Relaxed surfaces of CoPd3As2 (P-62m)

Miller indices refer to the conventional cell with roughly a = 6.5 Å, c = 7.2 Å. A slab's termination, or an adsorbate's site, needn't be the most stable one. Unless it was free, the lattice is the bulk crystal's, which may come from another functional.

A (10-11) slab (36 As, 18 Co and 54 Pd atoms), relaxed in r2SCAN:
108
Lattice="6.4016 0 0 0 18.4139 0 0 0 27.5586" pbc="T T F"
Pd 1.692 2.822 7.59
As 3.214 0.998 7.789
Pd 1.032 18.19 7.924
Pd 4.426 9.014 8.016
As 6.377 15.848 7.985
As 3.204 6.781 8.071
Pd 5.391 2.021 8.239
As 6.351 10.733 8.23
Pd 2.35 11.234 8.267
Pd 3.844 4.332 8.422
As 6.364 4.456 8.395
Pd 0.548 13.298 8.449
As 3.12 13.599 8.377
Co 2.186 15.657 8.423
Co 5.47 6.562 8.477
Pd 4.605 17.567 8.647
Pd 1.339 8.491 8.684
Co 4.84 14.89 9.404
Co 1.679 5.722 9.459
Pd 4.554 12.176 9.879
As 0.022 0.705 9.965
As 3.239 9.865 10.002
Pd 2.509 0.501 10.212
Pd 1.109 2.986 10.211
As 3.205 16.305 10.311
As 0.063 7.128 10.391
Pd 5.689 9.654 10.407
Pd 0.601 16.397 10.509
Co 5.579 4.943 10.643
Pd 3.839 7.196 10.598
Co 2.383 14.079 10.58
As 3.207 4.61 10.834
As 6.392 13.849 10.83
Pd 4.516 2.408 10.937
Pd 1.288 11.59 10.949
Pd 4.874 18.044 11.528
Pd 1.705 8.827 11.612
Pd 4.513 15.176 12.195
Pd 1.355 5.981 12.273
As 3.237 12.788 12.281
As 0.023 3.667 12.391
Pd 0.704 1.101 12.596
Co 5.543 12.607 12.605
Pd 2.406 17.167 12.591
As 3.224 1.249 12.722
Co 2.37 3.423 12.669
Pd 5.633 7.942 12.706
Pd 3.899 10.278 12.714
As 0.028 10.44 12.791
As 0.021 16.914 13.01
Pd 4.42 5.315 13.146
As 3.233 7.688 13.11
Pd 1.272 14.491 13.083
Co 4.941 2.53 13.779
Co 1.749 11.737 13.779
As 3.233 15.787 14.449
Pd 4.42 18.16 14.413
As 0.021 6.56 14.549
Pd 1.272 8.984 14.476
As 3.224 3.812 14.837
As 0.028 13.035 14.768
Pd 3.899 13.197 14.844
Co 2.37 1.638 14.89
Pd 5.633 15.533 14.853
Pd 0.704 3.96 14.963
Pd 2.406 6.308 14.967
Co 5.543 10.868 14.953
As 0.023 1.393 15.167
As 3.237 10.687 15.278
Pd 1.355 17.493 15.286
Pd 4.513 8.299 15.364
Pd 1.705 14.648 15.947
Pd 4.874 5.431 16.03
Pd 4.516 2.652 16.621
Pd 1.288 11.884 16.609
As 3.207 0.451 16.724
As 6.392 9.626 16.729
Co 5.579 0.118 16.915
Pd 0.601 7.078 17.05
Co 2.383 9.396 16.979
Pd 3.839 16.278 16.96
As 3.205 7.169 17.248
Pd 5.689 13.821 17.151
As 0.063 16.346 17.167
Pd 1.109 2.075 17.348
Pd 2.509 4.56 17.347
As 0.022 4.356 17.593
As 3.239 13.61 17.557
Pd 4.554 11.299 17.679
Co 1.679 17.753 18.099
Co 4.84 8.585 18.155
Pd 4.605 5.908 18.912
Pd 1.339 14.983 18.875
Pd 3.844 0.729 19.137
Co 2.186 7.818 19.136
Pd 0.548 10.177 19.11
Co 5.47 16.912 19.081
As 6.364 0.604 19.163
As 3.12 9.875 19.182
Pd 5.391 3.04 19.32
Pd 2.35 12.241 19.291
As 6.351 12.741 19.329
Pd 4.426 14.46 19.542
As 3.204 16.693 19.487
Pd 1.032 5.285 19.634
As 6.377 7.627 19.573
As 3.214 4.062 19.769
Pd 1.692 2.239 19.968

A (10-11) slab (18 As, 9 Co and 27 Pd atoms), relaxed in r2SCAN with the first 18 atoms held:
54
Lattice="6.4016 0 0 3.2008 9.2069 0 0 0 26.9304" pbc="T T F"
Pd 8.036 8.803 11.566
Pd 7.672 5.981 12.194
As 6.402 3.643 12.304
Co 2.333 3.436 12.579
Pd 0.66 1.093 12.695
Pd 5.584 7.951 12.696
As 3.201 1.252 12.815
As 3.201 7.69 13.042
Pd 4.471 5.293 13.107
Co 4.937 2.53 13.779
As 6.402 6.578 14.517
Pd 7.672 8.975 14.452
As 3.201 3.809 14.744
Pd 7.061 3.968 14.864
Pd 2.383 6.317 14.862
Co 2.333 1.625 14.98
As 6.402 1.418 15.255
Pd 4.471 8.287 15.364
Pd 1.635 2.802 7.509
As 3.179 1.024 7.853
Pd 4.196 9.036 7.939
As 3.186 6.71 7.998
Pd 5.369 2.01 8.268
As 6.329 4.439 8.33
Pd 3.804 4.296 8.36
Co 5.438 6.552 8.414
Pd 7.765 8.359 8.652
Co 8.035 5.691 9.411
As 6.384 0.693 10.017
Pd 1.103 2.969 10.145
Pd 2.459 0.471 10.277
As 6.388 7.11 10.353
Pd 3.796 7.19 10.546
Co 5.529 4.911 10.562
As 3.178 4.603 10.776
Pd 4.458 2.376 10.958
Pd 4.854 5.416 15.962
Pd 4.467 2.638 16.596
As 3.167 0.367 16.742
Co 5.555 0.131 16.967
Pd 6.99 7.032 16.996
Pd 2.446 4.567 17.149
As 3.191 7.098 17.235
As 6.392 4.326 17.547
Pd 1.327 2.036 17.693
Co 4.807 8.499 18.155
Pd 4.535 5.717 18.858
Pd 3.708 0.899 19.109
Co 8.534 7.761 19.101
As 6.28 0.6 19.175
Pd 5.507 2.968 19.294
As 3.107 3.482 19.315
Pd 7.549 5.233 19.513
As 6.326 7.48 19.532

A (11-22) slab (30 As, 15 Co and 45 Pd atoms), relaxed in r2SCAN with the first 30 atoms held:
90
Lattice="9.7475 0 0 0 11.0878 0 0 0 25.297" pbc="T T F"
Pd 8.169 3.343 10.643
Pd 8.169 7.745 10.643
Pd 3.351 2.201 10.691
Pd 3.351 8.887 10.691
As 0.67 1.848 10.916
As 5.543 3.696 10.916
As 5.543 7.392 10.916
As 0.67 9.24 10.916
As 6.751 0 11.968
Pd 9.343 5.544 12.148
Co 4.403 0 12.225
As 2.233 5.544 12.278
Pd 1.65 0 12.644
Pd 6.468 5.544 12.596
Pd 8.852 1.416 12.713
Co 4.011 4.04 12.675
Co 4.011 7.048 12.675
Pd 8.852 9.672 12.713
Pd 6.067 2.201 13.056
Pd 1.249 3.343 13.105
Pd 1.249 7.745 13.105
Pd 6.067 8.887 13.056
As 3.441 1.848 13.329
As 8.315 3.696 13.329
As 8.315 7.392 13.329
As 3.441 9.24 13.329
As 4.649 5.544 14.381
Pd 7.241 0 14.562
Co 2.301 5.544 14.639
As 0.131 0 14.691
As 1.011 0 7.237
Pd 3.747 5.544 7.405
As 6.19 5.544 7.499
Co 8.552 0 7.745
Pd 0.812 5.544 7.829
Pd 3.169 1.385 7.894
Pd 3.169 9.702 7.894
Pd 5.804 0 7.955
As 2.448 3.654 8.076
Co 7.892 4.143 8.079
Co 7.892 6.945 8.079
As 2.448 7.434 8.076
As 7.419 1.917 8.338
As 7.419 9.171 8.338
Pd 0.291 2.202 8.356
Pd 5.165 3.353 8.396
Pd 5.165 7.734 8.396
Pd 0.291 8.886 8.356
As 8.874 5.544 9.586
Pd 1.66 0 9.756
As 4.291 0 9.831
Co 6.491 5.544 9.845
Pd 8.551 0 10.276
Co 6.102 1.52 10.268
Pd 1.318 4.111 10.268
Pd 3.784 5.544 10.273
Pd 1.318 6.977 10.268
Co 6.102 9.568 10.268
Pd 4.384 0 15.031
Pd 9.25 5.544 15.017
Co 1.949 1.462 15.081
Pd 6.711 4.129 15.134
Pd 6.711 6.958 15.134
Co 1.949 9.626 15.081
Pd 8.91 2.17 15.447
Pd 8.91 8.917 15.447
Pd 3.971 3.405 15.521
Pd 3.971 7.683 15.521
As 1.387 3.713 15.696
As 1.387 7.375 15.696
As 6.257 1.809 15.889
As 6.257 9.279 15.889
As 2.61 0 16.929
Co 0.279 0 17.012
Pd 5.221 5.544 17.184
Co 9.578 4.038 17.279
As 7.842 5.544 17.26
Co 9.578 7.05 17.279
Pd 7.282 0 17.482
Pd 2.261 5.544 17.461
Pd 4.595 1.436 17.559
Pd 4.595 9.652 17.559
Pd 1.916 2.293 17.74
Pd 1.916 8.795 17.74
Pd 6.974 3.214 17.817
Pd 6.974 7.874 17.817
As 9.112 1.907 18.022
As 9.112 9.181 18.022
As 3.939 3.706 18.196
As 3.939 7.382 18.196

A (0001) slab (12 As, 6 Co and 18 Pd atoms), relaxed in r2SCAN with the first 17 atoms held:
36
Lattice="6.4016 0 0 -3.2008 5.5439 0 0 0 27.1068" pbc="T T F"
Co 1.736 0 10.815
Co -0.868 1.504 10.815
As 3.201 1.848 10.815
As 0 3.696 10.815
Co 2.333 4.04 10.815
As 0 0 12.417
Pd 3.861 0 12.616
Pd 1.271 2.201 12.616
Pd -1.93 3.343 12.616
Pd 1.635 0 14.491
Pd -0.817 1.416 14.491
As 3.201 1.848 14.491
As 0 3.696 14.491
Pd 2.383 4.128 14.491
Pd 3.861 0 16.365
Pd 1.271 2.201 16.365
Pd -1.93 3.343 16.365
As 3.201 1.848 7.015
As 0 3.696 7.015
Pd 1.651 0 7.314
Pd -0.825 1.43 7.314
Pd 2.375 4.114 7.314
Pd 3.843 0 9.034
Pd 1.279 2.216 9.034
Pd -1.922 3.328 9.034
As 0 0 9.21
As 0 0 16.558
Co 1.732 0 18.122
Co -0.866 1.5 18.122
Co 2.335 4.044 18.122
As 3.201 1.848 18.232
As 0 3.696 18.232
As 0 0 19.784
Pd 3.949 0 19.761
Pd 1.226 2.124 19.761
Pd -1.975 3.42 19.761

A (10-12) slab (24 As, 12 Co and 36 Pd atoms), relaxed in r2SCAN:
72
Lattice="6.4016 0 0 0 13.3031 0 0 0 26.4717" pbc="T T F"
Pd 4.011 2.917 7.434
As 0.063 3.135 7.372
As 3.249 5.316 7.677
As 0.008 12.326 7.77
Co 5.507 5.089 8.052
Pd 2.408 12.022 8.054
Pd 4.167 7.587 8.307
Pd 1.116 1.196 8.449
As 6.364 8.658 8.521
Co 1.73 3.92 8.753
Pd 1.413 6.692 8.825
Pd 4.934 10.618 8.774
Pd 4.633 0.193 9.051
Pd 2.13 9.521 9.352
Co 5.596 2.749 9.611
As 3.214 2.345 9.669
As 0.04 4.931 10.054
Pd 3.834 4.969 10.224
Pd 0.638 11.792 10.211
As 3.201 11.775 10.337
As 3.193 7.709 10.565
Pd 5.682 7.451 10.706
As 0.027 0.961 10.84
Co 2.37 0.611 10.966
Pd 1.343 3.207 11.417
Pd 4.277 9.814 11.449
Pd 1.661 6.149 11.697
Co 4.908 12.699 11.746
Pd 4.438 2.263 12.047
Pd 1.295 8.992 12.03
Pd 5.595 4.956 12.455
Co 2.324 11.513 12.533
As 6.373 11.116 12.635
As 3.204 4.562 12.734
As 3.213 0.274 13.14
Pd 3.892 7.246 13.122
Pd 0.691 0.318 13.35
As 0.012 7.29 13.331
As 0.003 3.002 13.737
As 3.172 9.752 13.836
Co 5.525 9.355 13.939
Pd 2.394 2.608 14.017
Pd 1.238 5.301 14.424
Pd 4.495 11.875 14.442
Co 1.707 8.169 14.725
Pd 4.862 1.416 14.774
Pd 1.076 11.054 15.023
Pd 4.544 4.357 15.054
Co 5.571 6.953 15.506
As 3.227 6.603 15.632
Pd 2.481 0.113 15.765
As 6.393 13.158 15.907
As 0 9.093 16.135
Pd 0.633 2.595 16.247
Pd 3.839 9.075 16.261
As 3.24 2.633 16.418
As 0.013 5.219 16.803
Co 2.395 4.815 16.861
Pd 5.331 11.346 17.12
Pd 1.432 7.372 17.42
Pd 4.614 0.872 17.647
Co 4.93 3.644 17.719
Pd 1.733 10.249 17.698
Pd 4.317 6.369 18.022
As 3.164 12.21 17.951
Pd 0.967 13.28 18.165
Co 2.307 2.476 18.42
Pd 5.609 8.846 18.418
As 3.208 8.541 18.701
As 0.049 2.248 18.795
Pd 0.81 4.647 19.038
As 3.264 4.43 19.1

A (11-23) slab (36 As, 18 Co and 54 Pd atoms), relaxed in r2SCAN with the first 42 atoms held:
108
Lattice="11.0878 0 0 5.5439 12.0929 0 0 0 26.3249" pbc="T T F"
Pd 5.544 5.039 11.031
As 1.848 1.927 11.146
As 9.24 1.927 11.146
Pd 5.544 7.946 11.167
Pd 2.201 4.554 11.402
Pd 8.887 4.554 11.402
Pd 9.672 7.351 11.622
Pd 12.503 7.351 11.622
As 5.544 10.504 11.82
As 3.696 6.702 12.119
As 7.392 6.702 12.119
Pd 11.088 9.859 12.063
Co 5.544 0.548 12.201
As 5.544 2.9 12.418
Pd 7.745 9.374 12.434
Pd 14.431 9.374 12.434
Co 1.504 0.074 12.564
Co 9.584 0.074 12.564
Pd 11.088 2.497 12.977
Pd 11.088 5.404 13.112
As 9.24 11.478 13.092
As 12.936 11.478 13.092
Pd 3.343 2.012 13.348
Pd 7.745 2.012 13.348
Pd 4.128 4.81 13.568
Pd 6.96 4.81 13.568
As 11.088 7.963 13.765
Pd 5.544 7.318 14.008
As 9.24 4.161 14.064
As 12.936 4.161 14.064
Co 5.544 10.099 14.147
As 11.088 0.359 14.363
Pd 8.887 6.833 14.38
Pd 13.288 6.833 14.38
Co 9.584 9.626 14.509
Co 12.591 9.626 14.509
Pd 11.088 12.049 14.922
As 7.392 8.936 15.037
As 14.784 8.936 15.037
Pd 5.544 2.863 15.058
Pd 7.745 11.564 15.294
Pd 14.431 11.564 15.294
Pd 11.088 1.017 7.368
Pd 5.544 10.193 7.441
Pd 4.147 0.443 7.914
Pd 6.941 0.443 7.914
As 11.088 3.411 7.878
As 7.413 11.752 8.056
As 14.763 11.752 8.056
Pd 5.544 2.89 8.378
As 5.544 7.88 8.515
Pd 2.169 2.25 8.606
Pd 8.919 2.25 8.606
Co 5.544 5.6 8.562
Co 9.678 4.931 8.827
Co 12.497 4.931 8.827
As 3.629 4.392 9.031
As 7.459 4.392 9.031
Pd 11.088 7.415 9.053
Pd 11.088 10.49 9.314
Pd 3.36 6.957 9.496
Pd 7.727 6.957 9.496
Pd 7.052 9.892 9.696
Pd 15.124 9.892 9.696
As 9.28 8.978 9.79
As 12.895 8.978 9.79
As 5.544 0.896 9.895
Pd 11.088 0.252 10.125
Co 11.088 3.057 10.259
As 11.088 5.425 10.522
Pd 8.875 11.883 10.547
Pd 13.301 11.883 10.547
Co 4.017 2.626 10.634
Co 7.071 2.626 10.634
Pd 1.404 2.264 15.543
Pd 9.684 2.264 15.543
As 5.544 5.451 15.673
Pd 11.088 4.831 15.881
As 3.725 1.607 16.114
As 7.363 1.607 16.114
Co 11.088 7.647 16.089
Pd 3.372 4.333 16.209
Pd 7.716 4.333 16.209
Co 4.052 7.125 16.408
Co 7.035 7.125 16.408
As 11.088 9.925 16.426
As 9.325 6.507 17.05
As 12.851 6.507 17.05
Pd 5.544 9.498 17.016
Pd 11.088 0.268 17.127
Pd 8.818 9.071 17.191
Pd 13.357 9.071 17.191
Pd 9.677 11.731 17.427
Pd 12.499 11.731 17.427
Pd 5.544 2.186 17.913
As 11.088 2.783 17.871
Co 5.544 4.928 17.931
Co 9.535 4.417 18.018
Co 12.641 4.417 18.018
As 7.429 11.059 18.017
As 14.747 11.059 18.017
Pd 2.292 1.726 18.2
Pd 8.796 1.726 18.2
As 5.544 7.335 18.246
As 3.641 3.809 18.741
As 7.447 3.809 18.741
Pd 3.423 6.301 18.851
Pd 7.665 6.301 18.851
